Relaxed structures: CsBr2

In CsBr2, every Br atom was replaced by Cl or I. Each began in the structure of CsBr2, and the atoms and the lattice relaxed within its symmetry.

CsBr2 (C2/m), relaxed in PBEsol (our DFT code):
{"group": "C2/m", "cell": {"a": 6.882, "b": 6.881, "c": 11.42, "beta": 107.46}, "sites": [["Br", "4i", 0.0577, 0.5, 0.6144], ["Br", "4i", 0.1908, 0.5, 0.8785], ["Cs", "4i", 0.1476, 0, 0.7924]]}

CsBr2 (C2/m), relaxed in LDA (CP2K):
{"group": "C2/m", "cell": {"a": 6.672, "b": 6.67, "c": 11.198, "beta": 107.27}, "sites": [["Br", "4i", 0.0602, 0.5, 0.6188], ["Br", "4i", 0.196, 0.5, 0.8875], ["Cs", "4i", 0.1452, 0, 0.7864]]}

CsCl2 (C2/m), relaxed in LDA (CP2K):
{"group": "C2/m", "cell": {"a": 6.446, "b": 6.446, "c": 10.391, "beta": 108.05}, "sites": [["Cl", "4i", 0.056, 0.5, 0.6116], ["Cl", "4i", 0.1896, 0.5, 0.878], ["Cs", "4i", 0.1442, 0, 0.7871]]}

CsI2 (C2/m), relaxed in PBEsol (our DFT code):
{"group": "C2/m", "cell": {"a": 7.206, "b": 7.204, "c": 12.543, "beta": 106.68}, "sites": [["Cs", "4i", 0.1441, 0, 0.79], ["I", "4i", 0.0597, 0.5, 0.6198], ["I", "4i", 0.1927, 0.5, 0.8879]]}

CsI2 (C2/m), relaxed in LDA (CP2K):
{"group": "C2/m", "cell": {"a": 6.996, "b": 6.994, "c": 12.359, "beta": 106.43}, "sites": [["Cs", "4i", 0.1448, 0, 0.7849], ["I", "4i", 0.0625, 0.5, 0.6231], ["I", "4i", 0.1999, 0.5, 0.8943]]}

CsCl2 (C2/m), held on the lattice of CsBr2, relaxed in PBEsol (our DFT code):
{"group": "C2/m", "cell": {"a": 6.882, "b": 6.88, "c": 11.421, "beta": 107.47}, "sites": [["Cl", "4i", 0.0492, 0.5, 0.5982], ["Cl", "4i", 0.1776, 0.5, 0.8548], ["Cs", "4i", 0.1581, 0, 0.8155]]}

CsCl2 (C2/m), held on the lattice of CsBr2, relaxed in LDA (CP2K):
{"group": "C2/m", "cell": {"a": 6.671, "b": 6.67, "c": 11.202, "beta": 107.32}, "sites": [["Cl", "4i", 0.0505, 0, 0.6012], ["Cl", "4i", 0.1787, 0, 0.8585], ["Cs", "4i", 0.1534, 0.5, 0.8077]]}
